Relaxed point defects in OsRuSi4 (Cmce)

Each is one defect in a periodic cell, named by the atoms that it adds and removes. Nearby atoms may have rearranged, and its site needn't be the most stable one. Unless it was free, the lattice is the bulk crystal's, which may come from another functional.

One Si vacancy (Os12Ru12Si47, charge -2, atomic moments summing to 1.5 μB), loosely relaxed in r2SCAN:
71
Lattice="10.1643 0 0 5.0821 -4.0447 -8.1998 0 8.0894 -8.1998" pbc="T T T"
Si 11.355 4.464 -14.568
Si 6.476 4.476 -14.173
Si 13.965 4.463 -14.151
Ru 10.203 2.468 -13.792
Si 6.366 2.248 -12.783
Si 13.955 2.248 -12.788
Os 7.919 4.04 -12.266
Os 12.369 4.037 -12.292
Si 8.882 1.822 -11.85
Si 11.452 1.797 -11.826
Si 3.792 5.854 -11.836
Si 6.363 5.851 -11.839
Ru 5.083 1.524 -10.814
Ru 10.165 5.565 -10.806
Si 11.449 -0.421 -10.462
Si 3.801 3.632 -10.451
Si 6.367 3.636 -10.468
Si 8.885 -0.438 -10.436
Si 13.963 -0.415 -10.057
Si 6.366 -0.415 -10.044
Si 8.884 3.615 -10.049
Si 11.448 3.631 -10.048
Ru 5.062 -2.507 -9.708
Ru 10.18 1.522 -9.683
Ru 5.082 5.57 -9.696
Si 3.796 1.806 -8.681
Si 6.375 1.804 -8.679
Si 1.3 5.835 -8.679
Si 8.871 5.842 -8.684
Si 8.874 -2.287 -8.61
Si 11.44 -2.248 -8.646
Os 7.968 0.002 -8.202
Os 12.378 -0.001 -8.214
Os 2.894 4.048 -8.196
Os 7.276 4.036 -8.205
Os 2.171 8.06 -8.248
Si 6.394 -1.835 -7.721
Si 13.96 -1.815 -7.726
Si 8.872 2.236 -7.734
Si 11.47 2.243 -7.73
Si 3.8 6.344 -7.707
Si 6.357 6.304 -7.721
Ru 10.185 -1.471 -6.688
Ru 5.083 2.518 -6.715
Ru 10.156 6.561 -6.72
Si 3.799 0.416 -6.358
Si 6.362 0.414 -6.366
Si 1.285 4.472 -6.359
Si 8.881 4.463 -6.367
Si 11.449 0.418 -5.953
Si 6.365 4.475 -5.956
Si 8.874 0.397 -5.924
Si 3.802 4.466 -5.943
Ru 5.069 -1.51 -5.603
Ru 10.165 2.523 -5.602
Si 8.834 -1.886 -4.664
Si 11.437 -1.808 -4.58
Si 3.792 2.25 -4.578
Si 6.37 2.241 -4.576
Os 2.883 0.014 -4.102
Os 7.267 0 -4.103
Os 2.195 4.037 -4.095
Os 7.97 4.047 -4.116
Si 1.285 1.802 -3.627
Si 8.87 1.796 -3.645
Ru 5.091 1.53 -2.614
Si 1.281 -0.413 -2.263
Si 8.876 -0.431 -2.27
Si 3.797 -0.418 -1.835
Si 6.363 -0.419 -1.85
Os 7.967 -0.002 -0.015

One Si vacancy (Os12Ru12Si47, charge -1, atomic moments summing to 0.8 μB), relaxed in r2SCAN:
71
Lattice="10.1643 0 0 5.0821 -4.0447 -8.1998 0 8.0894 -8.1998" pbc="T T T"
Si 11.394 4.459 -14.572
Si 13.958 4.464 -14.15
Si 6.411 4.496 -14.149
Ru 10.196 2.476 -13.824
Si 6.363 2.244 -12.791
Si 13.951 2.247 -12.791
Os 12.364 4.039 -12.296
Os 7.917 4.052 -12.285
Si 8.876 1.826 -11.862
Si 11.441 1.804 -11.834
Si 3.789 5.85 -11.831
Si 6.361 5.865 -11.848
Ru 5.087 1.521 -10.822
Ru 10.172 5.571 -10.792
Si 11.444 -0.419 -10.467
Si 3.8 3.623 -10.46
Si 6.369 3.624 -10.48
Si 8.882 -0.428 -10.443
Si 13.962 -0.418 -10.059
Si 8.889 3.618 -10.06
Si 6.369 -0.415 -10.044
Si 11.45 3.628 -10.047
Ru 5.077 -2.508 -9.694
Ru 10.175 1.525 -9.691
Ru 5.099 5.556 -9.714
Si 3.798 1.795 -8.688
Si 6.377 1.8 -8.679
Si 1.306 5.83 -8.665
Si 8.875 5.845 -8.684
Si 8.882 -2.269 -8.643
Si 11.442 -2.249 -8.647
Os 7.968 -0.002 -8.198
Os 12.371 -0.008 -8.214
Os 2.897 4.03 -8.203
Os 7.278 4.04 -8.22
Os 2.21 8.054 -8.189
Si 6.396 -1.825 -7.708
Si 13.962 -1.81 -7.721
Si 8.871 2.237 -7.738
Si 11.462 2.234 -7.731
Si 3.821 6.299 -7.745
Si 6.37 6.303 -7.742
Ru 10.172 -1.502 -6.667
Ru 5.075 2.52 -6.717
Ru 10.157 6.562 -6.717
Si 3.79 0.419 -6.355
Si 6.358 0.422 -6.362
Si 1.282 4.465 -6.361
Si 8.88 4.458 -6.373
Si 6.362 4.473 -5.966
Si 8.869 0.399 -5.927
Si 11.442 0.404 -5.947
Si 3.793 4.455 -5.949
Ru 5.059 -1.501 -5.597
Ru 10.163 2.517 -5.603
Si 8.831 -1.847 -4.611
Si 11.433 -1.811 -4.57
Si 3.785 2.249 -4.577
Si 6.363 2.248 -4.577
Os 2.877 0.011 -4.085
Os 7.264 0.015 -4.097
Os 2.191 4.038 -4.097
Os 7.961 4.052 -4.121
Si 1.283 1.803 -3.623
Si 8.872 1.801 -3.641
Ru 5.085 1.529 -2.612
Si 8.885 -0.42 -2.264
Si 1.302 -0.406 -2.227
Si 3.815 -0.425 -1.828
Si 6.374 -0.411 -1.85
Os 7.978 0.002 -0.017

One interstitial Ru atom (Os12Ru13Si48, charge -4), loosely relaxed in r2SCAN:
73
Lattice="10.1643 0 0 5.0821 -4.0447 -8.1998 0 8.0894 -8.1998" pbc="T T T"
Si 8.851 4.482 -14.52
Si 11.294 4.511 -14.509
Si 13.658 3.97 -14.192
Si 6.413 4.456 -13.998
Ru 10.121 2.487 -13.75
Si 6.442 2.216 -12.739
Si 13.998 2.178 -12.726
Os 13.049 0.001 -12.299
Os 12.303 4.034 -12.265
Os 8.023 4.056 -12.237
Si 3.824 5.796 -11.933
Si 8.892 1.812 -11.783
Si 11.445 1.807 -11.808
Si 6.399 5.855 -11.801
Ru 5.113 1.537 -10.806
Ru 10.188 5.587 -10.762
Si 8.901 -0.405 -10.454
Si 11.438 -0.394 -10.477
Si 3.795 3.616 -10.475
Si 6.389 3.625 -10.447
Si 6.437 -0.371 -10.072
Si 14.027 -0.401 -10.092
Si 8.901 3.671 -9.987
Si 11.447 3.661 -10.009
Ru 10.176 1.549 -9.678
Ru 5.062 5.504 -9.736
Si 8.868 -2.219 -8.689
Si 11.317 -2.179 -8.691
Si 3.806 1.804 -8.674
Si 6.396 1.81 -8.671
Si 1.293 5.854 -8.648
Si 8.824 5.959 -8.573
Os 8.017 0.052 -8.196
Os 12.317 0.077 -8.231
Os 2.939 4.028 -8.224
Os 7.274 4.025 -8.185
Os 7.547 8.059 -8.21
Si 13.698 -1.815 -8.141
Si 6.472 -1.69 -7.688
Si 8.899 2.262 -7.721
Si 11.476 2.27 -7.726
Si 6.253 6.21 -7.715
Si 3.789 6.27 -7.74
Ru 4.946 -3.4 -7.516
Ru 10.105 -1.474 -6.663
Ru 5.108 2.522 -6.722
Ru 0.118 6.287 -6.624
Si 3.841 0.319 -6.42
Si 1.366 4.377 -6.354
Si 8.908 4.399 -6.353
Si 6.397 0.454 -6.329
Si 11.473 0.412 -5.971
Si 8.895 0.447 -5.914
Si 3.823 4.454 -5.949
Si 6.371 4.469 -5.941
Ru 10.2 2.497 -5.607
Ru 5.25 -1.436 -5.521
Si 3.818 2.212 -4.641
Si 6.383 2.249 -4.567
Si 8.882 -1.758 -4.509
Si 11.45 -1.794 -4.548
Os 2.93 -0.025 -4.167
Os 7.306 0.036 -4.057
Os 2.267 4.034 -4.106
Si 1.388 1.793 -3.706
Si 8.937 1.801 -3.663
Ru 5.056 1.561 -2.648
Si 1.29 -0.404 -2.271
Si 8.856 -0.312 -2.108
Si 3.799 -0.468 -1.908
Si 6.262 -0.443 -1.906
Ru 0.163 1.621 -1.734
Os 2.323 0.001 -0.027

One interstitial Ru atom (Os12Ru13Si48, charge -3, atomic moments summing to 0.9 μB), loosely relaxed in r2SCAN:
73
Lattice="10.1643 0 0 5.0821 -4.0447 -8.1998 0 8.0894 -8.1998" pbc="T T T"
Si 8.851 4.479 -14.517
Si 11.296 4.499 -14.515
Si 13.66 4.007 -14.185
Si 6.419 4.455 -13.996
Ru 10.124 2.491 -13.751
Si 6.444 2.226 -12.727
Si 13.997 2.183 -12.718
Os 12.303 4.022 -12.266
Os 8.027 4.059 -12.235
Si 3.818 5.796 -11.925
Si 8.891 1.812 -11.783
Si 11.445 1.796 -11.811
Si 6.393 5.853 -11.807
Ru 5.113 1.538 -10.804
Ru 10.189 5.587 -10.765
Si 8.901 -0.404 -10.455
Si 11.439 -0.398 -10.485
Si 3.795 3.618 -10.469
Si 6.39 3.63 -10.444
Si 6.434 -0.366 -10.062
Si 14.019 -0.391 -10.089
Si 8.901 3.666 -9.987
Si 11.446 3.65 -10.01
Ru 10.177 1.544 -9.68
Ru 5.061 5.511 -9.733
Si 8.869 -2.219 -8.698
Si 11.323 -2.189 -8.7
Si 3.806 1.807 -8.675
Si 6.398 1.811 -8.668
Si 1.298 5.845 -8.654
Si 8.83 5.946 -8.565
Os 8.024 0.048 -8.195
Os 12.318 0.072 -8.242
Os 2.93 4.03 -8.218
Os 7.275 4.027 -8.183
Os 7.578 8.057 -8.216
Si 13.69 -1.805 -8.101
Si 6.473 -1.688 -7.704
Si 8.898 2.262 -7.719
Si 11.472 2.267 -7.725
Si 6.262 6.213 -7.715
Si 3.793 6.263 -7.734
Ru 4.951 -3.409 -7.53
Ru 10.111 -1.486 -6.676
Ru 5.103 2.522 -6.723
Ru 0.125 6.329 -6.607
Si 3.835 0.334 -6.418
Si 8.914 4.409 -6.354
Si 6.392 0.448 -6.338
Si 1.359 4.383 -6.345
Si 11.47 0.412 -5.972
Si 8.895 0.442 -5.917
Si 3.819 4.453 -5.943
Si 6.371 4.466 -5.942
Ru 10.196 2.499 -5.603
Ru 5.223 -1.448 -5.536
Si 11.451 -1.799 -4.556
Si 3.814 2.217 -4.635
Si 6.384 2.247 -4.573
Si 8.883 -1.761 -4.515
Os 2.927 -0.025 -4.163
Os 7.301 0.029 -4.07
Os 2.255 4.038 -4.098
Os 7.974 4.043 -4.105
Si 1.378 1.797 -3.701
Si 8.933 1.799 -3.66
Ru 5.061 1.557 -2.652
Si 1.293 -0.408 -2.282
Si 8.859 -0.315 -2.131
Si 3.802 -0.465 -1.909
Si 6.268 -0.442 -1.908
Ru 0.156 1.627 -1.703
Os 2.322 -0.008 -0.031

One interstitial Os atom (Os13Ru12Si48, charge -2), loosely relaxed in r2SCAN:
73
Lattice="10.1643 0 0 5.0821 -4.0447 -8.1998 0 8.0894 -8.1998" pbc="T T T"
Si 8.903 4.498 -14.552
Si 11.344 4.525 -14.554
Si 13.672 3.917 -14.175
Si 6.522 4.258 -14.03
Ru 10.154 2.517 -13.778
Si 13.959 2.145 -12.69
Si 6.414 2.178 -12.708
Os 8.04 4.046 -12.26
Os 12.304 4.044 -12.285
Si 3.813 5.82 -11.937
Si 6.37 5.839 -11.883
Si 8.894 1.808 -11.806
Si 11.443 1.809 -11.811
Ru 5.093 1.518 -10.785
Ru 10.177 5.588 -10.777
Si 8.901 -0.391 -10.458
Si 11.44 -0.389 -10.472
Si 3.791 3.627 -10.472
Si 6.386 3.626 -10.464
Si 6.386 -0.398 -10.038
Si 13.97 -0.413 -10.045
Si 8.896 3.662 -10.001
Si 11.453 3.671 -10.01
Ru 5.086 5.524 -9.757
Ru 10.178 1.561 -9.685
Si 8.928 -2.184 -8.714
Si 11.373 -2.168 -8.711
Si 3.8 1.818 -8.68
Si 6.388 1.82 -8.675
Si 1.308 5.88 -8.586
Si 8.846 5.897 -8.609
Os 8.023 0.063 -8.212
Os 12.329 0.055 -8.217
Os 2.928 4.036 -8.212
Os 7.252 4.039 -8.203
Si 3.819 6.281 -7.768
Si 6.301 6.269 -7.76
Si 6.499 -1.67 -7.714
Si 13.74 -1.731 -7.671
Si 8.892 2.268 -7.726
Si 11.465 2.268 -7.725
Os 5.051 -3.471 -7.482
Ru 10.144 -1.467 -6.686
Ru 5.091 2.546 -6.726
Ru 10.179 6.232 -6.594
Si 3.818 0.448 -6.378
Si 6.382 0.47 -6.36
Si 8.856 4.35 -6.342
Si 1.336 4.357 -6.34
Si 11.456 0.433 -5.952
Si 6.365 4.488 -5.953
Si 8.884 0.439 -5.931
Si 3.811 4.481 -5.944
Ru 5.131 -1.397 -5.63
Ru 10.179 2.474 -5.574
Si 8.881 -1.779 -4.554
Si 11.457 -1.788 -4.554
Si 3.806 2.249 -4.607
Si 6.372 2.25 -4.589
Os 2.9 0.009 -4.14
Os 7.282 0.006 -4.105
Os 2.237 4.019 -4.077
Os 7.946 4.026 -4.09
Si 1.322 1.792 -3.647
Si 8.882 1.792 -3.646
Ru 5.084 1.567 -2.662
Si 1.304 -0.423 -2.256
Si 8.872 -0.412 -2.234
Si 3.841 -0.45 -1.931
Si 6.289 -0.439 -1.924
Ru 0.031 1.589 -1.639
Os 2.406 0.045 -0.084
Os 7.688 0.04 -0.071

One interstitial Os atom (Os13Ru12Si48, charge -4), loosely relaxed in r2SCAN:
73
Lattice="10.1643 0 0 5.0821 -4.0447 -8.1998 0 8.0894 -8.1998" pbc="T T T"
Si 8.848 4.485 -14.522
Si 11.283 4.519 -14.511
Si 13.623 3.903 -14.208
Si 6.419 4.466 -13.974
Ru 10.116 2.489 -13.75
Si 6.44 2.213 -12.743
Si 14 2.167 -12.716
Os 13.047 -0.001 -12.296
Os 12.303 4.035 -12.271
Os 8.024 4.056 -12.235
Si 3.828 5.796 -11.939
Si 8.891 1.813 -11.782
Si 11.443 1.808 -11.809
Si 6.402 5.86 -11.792
Ru 5.116 1.536 -10.803
Ru 10.191 5.585 -10.763
Si 8.902 -0.402 -10.456
Si 11.437 -0.392 -10.475
Si 3.795 3.616 -10.478
Si 6.389 3.624 -10.446
Si 6.44 -0.373 -10.07
Si 14.034 -0.4 -10.097
Si 8.902 3.672 -9.985
Si 11.449 3.662 -10.011
Ru 10.177 1.552 -9.678
Ru 5.061 5.501 -9.738
Si 8.867 -2.217 -8.691
Si 11.307 -2.178 -8.69
Si 3.806 1.805 -8.672
Si 6.396 1.812 -8.67
Si 1.296 5.853 -8.649
Si 8.823 5.954 -8.582
Si 13.676 -1.817 -8.176
Os 8.02 0.055 -8.196
Os 12.318 0.078 -8.229
Os 2.94 4.03 -8.225
Os 7.272 4.026 -8.186
Os 7.535 8.056 -8.211
Si 6.486 -1.672 -7.659
Si 8.901 2.264 -7.721
Si 11.478 2.27 -7.727
Si 6.244 6.206 -7.717
Si 3.785 6.274 -7.743
Os 4.943 -3.393 -7.5
Ru 10.101 -1.469 -6.661
Ru 5.11 2.529 -6.723
Ru 10.274 6.265 -6.632
Si 3.846 0.319 -6.42
Si 1.368 4.369 -6.356
Si 8.905 4.391 -6.353
Si 6.402 0.47 -6.321
Si 11.476 0.412 -5.971
Si 3.822 4.457 -5.95
Si 8.896 0.451 -5.911
Si 6.37 4.472 -5.941
Ru 10.203 2.493 -5.606
Ru 5.267 -1.418 -5.511
Si 11.454 -1.794 -4.551
Si 3.82 2.213 -4.643
Si 6.383 2.251 -4.563
Si 8.884 -1.755 -4.506
Os 2.932 -0.023 -4.168
Os 2.269 4.036 -4.107
Os 7.313 0.04 -4.049
Si 1.394 1.793 -3.709
Si 8.943 1.8 -3.661
Ru 5.055 1.564 -2.648
Si 1.294 -0.41 -2.276
Si 8.859 -0.313 -2.106
Si 3.8 -0.47 -1.91
Si 6.255 -0.443 -1.906
Ru 0.169 1.614 -1.737
Os 2.323 0.008 -0.03

One interstitial Os atom (Os13Ru12Si48, charge +1, atomic moments summing to 0.9 μB), loosely relaxed in r2SCAN:
73
Lattice="10.1643 0 0 5.0821 -4.0447 -8.1998 0 8.0894 -8.1998" pbc="T T T"
Si 8.889 4.442 -14.531
Si 11.437 4.452 -14.525
Si 6.362 4.429 -14.106
Si 13.964 4.431 -14.095
Ru 10.164 2.501 -13.768
Si 6.377 2.232 -12.766
Si 13.943 2.231 -12.772
Os 7.976 4.038 -12.287
Os 12.351 4.029 -12.276
Si 8.878 1.791 -11.819
Si 11.455 1.79 -11.81
Si 3.785 5.836 -11.796
Si 6.384 5.837 -11.791
Ru 5.08 1.537 -10.845
Ru 10.164 5.566 -10.795
Si 3.8 3.639 -10.457
Si 6.362 3.637 -10.468
Si 8.893 -0.425 -10.435
Si 11.437 -0.423 -10.448
Si 6.432 -0.473 -10.133
Si 13.896 -0.476 -10.136
Si 8.89 3.615 -10.038
Si 11.438 3.625 -10.032
Ru 5.083 -2.531 -9.679
Ru 10.165 1.508 -9.663
Ru 5.084 5.555 -9.672
Si 8.87 -2.26 -8.663
Si 11.451 -2.262 -8.662
Si 3.681 1.877 -8.747
Si 6.482 1.877 -8.743
Si 1.281 5.838 -8.662
Si 8.88 5.838 -8.666
Os 5.081 -0.011 -8.181
Os 7.986 -0.005 -8.18
Os 12.341 -0.017 -8.183
Os 2.873 4.055 -8.189
Os 7.293 4.052 -8.194
Os 2.208 8.057 -8.175
Os 7.952 8.06 -8.169
Si 8.875 2.24 -7.701
Si 11.456 2.238 -7.7
Si 3.799 6.274 -7.701
Si 6.365 6.274 -7.697
Si 6.481 -1.899 -7.616
Si 13.844 -1.899 -7.62
Ru 10.162 -1.53 -6.7
Ru 5.079 2.509 -6.684
Ru 10.161 6.557 -6.692
Si 8.884 4.458 -6.352
Si 1.277 4.464 -6.349
Si 3.73 0.452 -6.229
Si 6.431 0.454 -6.227
Si 6.359 4.447 -5.953
Si 8.889 0.401 -5.916
Si 11.434 0.404 -5.928
Si 3.806 4.448 -5.941
Ru 10.161 2.502 -5.58
Ru 5.082 -1.558 -5.518
Si 8.872 -1.812 -4.554
Si 11.448 -1.812 -4.545
Si 3.791 2.242 -4.543
Si 6.363 2.241 -4.538
Os 2.87 -0.006 -4.051
Os 2.21 4.029 -4.112
Os 7.955 4.038 -4.123
Os 7.29 -0.015 -4.041
Si 1.289 1.781 -3.62
Si 8.881 1.782 -3.625
Ru 5.083 1.52 -2.584
Si 1.274 -0.426 -2.222
Si 8.886 -0.425 -2.211
Si 3.803 -0.442 -1.814
Si 6.36 -0.435 -1.811

One interstitial Os atom (Os13Ru12Si48, charge -3, atomic moments summing to 0.9 μB), loosely relaxed in r2SCAN:
73
Lattice="10.1643 0 0 5.0821 -4.0447 -8.1998 0 8.0894 -8.1998" pbc="T T T"
Si 8.844 4.48 -14.519
Si 11.282 4.506 -14.517
Si 13.621 3.937 -14.205
Si 6.42 4.468 -13.966
Ru 10.12 2.492 -13.75
Si 6.445 2.224 -12.729
Si 14.004 2.173 -12.711
Os 12.304 4.022 -12.273
Os 8.029 4.059 -12.232
Si 3.823 5.795 -11.932
Si 8.891 1.812 -11.782
Si 11.444 1.797 -11.812
Si 6.399 5.859 -11.795
Ru 5.117 1.538 -10.803
Ru 10.194 5.585 -10.767
Si 8.901 -0.402 -10.456
Si 11.438 -0.395 -10.485
Si 3.795 3.618 -10.473
Si 6.391 3.629 -10.442
Si 6.437 -0.367 -10.061
Si 14.025 -0.39 -10.094
Si 11.449 3.65 -10.013
Si 8.904 3.667 -9.985
Ru 10.178 1.547 -9.68
Ru 5.059 5.507 -9.734
Si 8.863 -2.219 -8.7
Si 11.309 -2.188 -8.701
Si 3.808 1.808 -8.674
Si 6.4 1.814 -8.667
Si 1.3 5.841 -8.66
Si 8.829 5.947 -8.572
Os 8.026 0.052 -8.196
Os 12.318 0.074 -8.24
Os 2.932 4.03 -8.22
Os 7.276 4.029 -8.183
Os 7.558 8.054 -8.217
Si 13.666 -1.809 -8.139
Si 6.489 -1.672 -7.674
Si 8.901 2.264 -7.72
Si 11.474 2.268 -7.726
Si 6.252 6.208 -7.716
Si 3.788 6.265 -7.735
Os 4.947 -3.396 -7.511
Ru 10.105 -1.481 -6.675
Ru 5.106 2.527 -6.723
Ru 0.125 6.312 -6.615
Si 3.842 0.332 -6.419
Si 8.914 4.403 -6.354
Si 6.398 0.465 -6.329
Si 1.363 4.376 -6.347
Si 11.472 0.411 -5.973
Si 8.897 0.446 -5.914
Si 3.82 4.455 -5.944
Si 6.372 4.47 -5.941
Ru 10.199 2.497 -5.604
Ru 5.246 -1.428 -5.52
Si 11.455 -1.799 -4.559
Si 3.815 2.217 -4.638
Si 6.384 2.251 -4.568
Si 8.885 -1.758 -4.512
Os 2.929 -0.024 -4.164
Os 7.309 0.035 -4.06
Os 2.257 4.038 -4.099
Os 7.975 4.042 -4.103
Si 1.384 1.797 -3.704
Si 8.939 1.8 -3.659
Ru 5.058 1.559 -2.652
Si 1.295 -0.413 -2.289
Si 8.861 -0.316 -2.127
Si 3.799 -0.469 -1.911
Si 6.26 -0.442 -1.909
Ru 0.163 1.622 -1.71
Os 2.317 -0.006 -0.032

One interstitial Si atom (Os12Ru12Si49, charge +2), relaxed in r2SCAN:
73
Lattice="10.1643 0 0 5.0821 -4.0447 -8.1998 0 8.0894 -8.1998" pbc="T T T"
Os 13.042 4.055 -16.361
Si 8.876 4.467 -14.512
Si 11.446 4.467 -14.513
Si 6.345 4.488 -14.124
Si 13.946 4.47 -14.104
Ru 10.148 2.542 -13.767
Si 6.338 2.273 -12.751
Si 13.939 2.255 -12.749
Os 13.031 0.015 -12.275
Os 7.25 0.064 -12.301
Os 12.341 4.042 -12.259
Os 7.947 4.067 -12.289
Si 8.861 1.82 -11.804
Si 11.434 1.802 -11.789
Si 3.77 5.822 -11.807
Si 6.36 5.848 -11.779
Ru 5.057 1.537 -10.777
Ru 10.121 5.539 -10.78
Si 8.823 -0.418 -10.401
Si 11.432 -0.401 -10.426
Si 3.781 3.613 -10.413
Si 6.352 3.615 -10.439
Si 6.38 -0.4 -10.016
Si 13.948 -0.406 -10.004
Si 8.849 3.609 -10.011
Si 11.427 3.617 -10.011
Ru 15.211 -2.538 -9.661
Ru 10.15 1.532 -9.66
Ru 5.089 5.543 -9.645
Si 11.484 -2.226 -8.631
Si 3.774 1.809 -8.643
Si 6.345 1.819 -8.631
Si 1.279 5.828 -8.622
Si 8.845 5.843 -8.65
Si 8.977 -2.146 -8.477
Os 7.265 -4.016 -8.224
Os 12.347 0.013 -8.152
Os 2.873 4.058 -8.167
Os 7.248 4.055 -8.17
Os 7.952 0.056 -8.115
Si 13.932 -1.787 -7.684
Si 6.323 -1.741 -7.652
Si 8.849 2.27 -7.705
Si 11.43 2.269 -7.706
Si 3.785 6.282 -7.686
Si 6.373 6.293 -7.677
Ru 5.053 2.54 -6.667
Ru 10.158 6.597 -6.702
Ru 10.189 -1.488 -6.618
Si 3.779 0.445 -6.305
Si 6.34 0.456 -6.3
Si 1.255 4.5 -6.341
Si 8.849 4.498 -6.338
Si 8.857 0.45 -5.886
Si 11.434 0.462 -5.91
Si 3.777 4.489 -5.911
Si 6.346 4.48 -5.916
Ru 10.109 2.562 -5.593
Ru 5.042 -1.504 -5.537
Si 3.795 2.306 -4.563
Si 8.844 -1.786 -4.538
Si 11.445 -1.81 -4.523
Si 6.351 2.263 -4.53
Os 7.251 0.008 -4.05
Os 2.869 0.039 -3.997
Si 1.158 1.909 -3.74
Si 8.811 1.821 -3.593
Ru 5.089 1.512 -2.554
Si 11.319 -0.58 -2.247
Si 8.833 -0.422 -2.221
Si 2.516 1.393 -2.006
Si 3.892 -0.58 -1.781
Si 6.374 -0.417 -1.791

One interstitial Si atom (Os12Ru12Si49, charge +4), loosely relaxed in r2SCAN:
73
Lattice="10.1643 0 0 5.0821 -4.0447 -8.1998 0 8.0894 -8.1998" pbc="T T T"
Si 8.934 4.488 -14.551
Si 11.43 4.494 -14.547
Si 6.498 4.441 -14.006
Si 13.862 4.435 -13.992
Ru 10.179 2.547 -13.785
Si 6.406 2.244 -12.723
Si 13.951 2.245 -12.729
Os 7.293 0.014 -12.297
Os 13.067 0.021 -12.31
Os 8.022 4.067 -12.28
Os 12.338 4.06 -12.265
Si 8.901 1.811 -11.825
Si 11.462 1.812 -11.817
Si 3.803 5.864 -11.816
Si 6.398 5.865 -11.81
Ru 5.1 1.557 -10.804
Ru 10.185 5.607 -10.799
Si 8.907 -0.39 -10.47
Si 11.454 -0.388 -10.483
Si 6.39 3.656 -10.451
Si 3.808 3.654 -10.436
Si 6.395 -0.351 -10.062
Si 13.966 -0.359 -10.064
Si 8.905 3.624 -10.032
Si 11.458 3.632 -10.026
Ru 5.106 -2.478 -9.727
Ru 10.184 1.546 -9.689
Ru 5.1 5.596 -9.7
Si 8.923 -2.206 -8.702
Si 11.435 -2.205 -8.698
Si 3.799 1.841 -8.678
Si 6.396 1.843 -8.674
Si 1.321 5.833 -8.699
Si 8.876 5.829 -8.708
Os 7.316 -4.022 -8.207
Os 13.044 -4.023 -8.203
Os 12.338 0.047 -8.221
Os 8.021 0.052 -8.216
Os 2.907 4.083 -8.194
Os 7.29 4.08 -8.2
Si 13.836 -1.654 -7.761
Si 5.098 -3.516 -7.704
Si 6.53 -1.652 -7.744
Si 8.895 2.281 -7.727
Si 11.465 2.284 -7.722
Si 3.829 6.296 -7.719
Si 6.367 6.298 -7.714
Ru 10.177 -1.497 -6.722
Ru 5.095 2.542 -6.718
Ru 0.01 6.571 -6.685
Si 3.813 0.467 -6.364
Si 6.381 0.476 -6.359
Si 8.88 4.456 -6.35
Si 1.314 4.464 -6.348
Si 11.457 0.449 -5.964
Si 8.902 0.448 -5.949
Si 3.82 4.485 -5.934
Si 6.375 4.488 -5.947
Ru 5.093 -1.604 -5.692
Ru 10.179 2.543 -5.59
Si 8.893 -1.773 -4.59
Si 11.464 -1.775 -4.585
Si 3.812 2.272 -4.584
Si 6.38 2.273 -4.578
Os 2.916 0.012 -4.134
Os 7.281 0.007 -4.118
Si 1.332 1.824 -3.661
Si 8.871 1.825 -3.666
Ru 5.1 1.544 -2.627
Si 1.319 -0.411 -2.322
Si 8.88 -0.417 -2.307
Si 3.833 -0.395 -1.872
Si 6.362 -0.389 -1.867

One interstitial Si atom (Os12Ru12Si49, charge -2), loosely relaxed in r2SCAN:
73
Lattice="10.1643 0 0 5.0821 -4.0447 -8.1998 0 8.0894 -8.1998" pbc="T T T"
Si 5.116 4.04 -16.349
Os 12.878 3.926 -16.242
Si 8.869 4.502 -14.571
Si 11.367 4.473 -14.461
Si 6.326 4.433 -14.239
Si 13.895 4.452 -14.026
Ru 10.113 2.506 -13.772
Si 6.288 2.269 -12.773
Si 13.837 2.217 -12.68
Os 7.298 0.053 -12.315
Os 7.94 4.051 -12.338
Os 12.29 4.064 -12.21
Si 8.862 1.828 -11.824
Si 11.425 1.8 -11.794
Si 3.788 5.847 -11.833
Si 6.375 5.845 -11.833
Ru 5.059 1.537 -10.794
Ru 10.152 5.605 -10.783
Si 8.919 -0.384 -10.46
Si 6.336 3.621 -10.487
Si 11.474 -0.413 -10.435
Si 3.761 3.629 -10.423
Si 6.455 -0.316 -10.055
Si 8.848 3.632 -10.061
Si 14.024 -0.433 -10.024
Si 11.405 3.666 -9.993
Ru 5.343 -2.411 -9.789
Ru 10.18 1.551 -9.679
Ru 5.072 5.542 -9.726
Si 8.997 -2.131 -8.697
Si 3.778 1.819 -8.672
Si 6.358 1.796 -8.663
Si 8.771 5.777 -8.674
Si 11.49 -2.251 -8.619
Si 1.232 5.942 -8.596
Os 12.393 0 -8.21
Os 8.032 0.073 -8.166
Os 7.214 3.994 -8.232
Os 2.848 4.071 -8.175
Si 14.014 -1.871 -7.789
Si 3.772 6.311 -7.769
Si 6.503 -1.726 -7.708
Si 11.464 2.244 -7.713
Si 8.888 2.267 -7.727
Si 6.268 6.199 -7.697
Ru 10.183 -1.483 -6.667
Ru 5.064 2.512 -6.71
Ru 9.882 6.422 -6.571
Si 3.838 0.398 -6.394
Si 1.216 4.48 -6.355
Si 6.394 0.431 -6.335
Si 8.779 4.353 -6.326
Si 11.483 0.433 -5.962
Si 8.907 0.432 -5.904
Si 6.327 4.444 -5.93
Si 3.769 4.474 -5.95
Ru 5.091 -1.541 -5.609
Ru 10.184 2.509 -5.581
Si 8.871 -1.787 -4.559
Si 11.457 -1.786 -4.56
Si 6.381 2.228 -4.569
Si 3.82 2.258 -4.593
Os 2.955 -0.002 -4.176
Os 7.298 0.001 -4.063
Os 7.945 3.992 -4.064
Si 1.401 1.83 -3.692
Si 8.947 1.777 -3.608
Ru 5.141 1.555 -2.618
Si 1.368 -0.412 -2.35
Si 8.914 -0.364 -2.149
Si 3.89 -0.415 -1.934
Si 6.384 -0.438 -1.821
Os 2.407 0.135 -0.157
